Relaxed structures from a DFT study of a free-standing (110) film of 8 cation layers cut from polar orthorhombic (Pca21) Hf0.5Zr0.5O2; polar axis c, Hf and Zr in alternate planes, at +1.5% biaxial strain, bare

They can include metastable forms, forms that only their symmetry keeps from distorting, and reference structures, such as a clean host or a free molecule. Many lattices were held, and may come from another functional. Learned potentials proposed many of the starting structures, and made any amorphous part.

A bulk crystal (Hf0.5Zr0.5O2), relaxed in r2SCAN+rVV10 with the lattice of the film's plane held:
{"group": "P2_1", "cell": {"a": 5.045, "b": 5.137, "c": 5.272, "beta": 91.37}, "sites": [["Hf", "2a", 0.27, 0.2491, 0.0326], ["O", "2a", 0.064, 0.6002, 0.1338], ["O", "2a", 0.0712, 0.1082, 0.3646], ["O", "2a", 0.462, 0.4964, 0.7717], ["O", "2a", 0.4636, 0.9983, 0.7316], ["Zr", "2a", 0.2636, 0.7458, 0.4683]]}

A film (8 Hf, 32 O and 8 Zr atoms), relaxed in r2SCAN+rVV10:
48
Lattice="5.1366 0 0 0 7.3835 0 0 0 26.9" pbc="T T F"
O 2.916 0.922 6.997
O 0.065 5.39 6.993
O 2.511 5.495 7.181
Zr 1.255 3.773 7.42
O 0.43 1.814 7.513
Hf 1.353 7.16 7.481
O 3.096 3.374 8.263
Zr 3.816 1.495 8.699
Hf 3.852 5.36 8.701
O 5.101 7.061 9.053
O 0.487 4.153 9.179
O 2.527 7.127 9.178
O 5.133 1.855 10.54
O 3.099 4.773 10.544
O 2.543 1.976 10.668
Zr 1.239 0.126 10.864
Hf 1.297 3.637 11.009
O 0.566 5.638 11.414
O 3.135 7.201 11.868
Hf 3.85 1.794 12.318
Zr 3.834 5.367 12.443
O 5.122 3.472 12.643
O 2.565 3.62 12.747
O 0.513 0.677 12.754
O 3.081 1.253 14.145
O 5.133 5.694 14.151
O 2.553 5.841 14.255
Zr 1.265 3.946 14.455
Hf 1.282 0.136 14.58
O 0.565 2.113 15.028
O 3.135 3.676 15.482
Hf 3.865 5.677 15.889
Zr 3.807 1.804 16.035
O 5.112 7.338 16.23
O 2.565 0.076 16.359
O 0.531 4.541 16.355
O 5.095 2.187 17.72
O 3.055 5.161 17.719
O 2.533 2.253 17.846
Zr 1.247 0.433 18.2
Hf 1.284 3.954 18.196
O 0.527 5.939 18.634
O 2.999 0.116 19.383
Hf 3.921 2.155 19.418
Zr 3.824 5.541 19.478
O 5.079 3.819 19.717
O 0.348 1.009 19.9
O 2.634 3.924 19.907
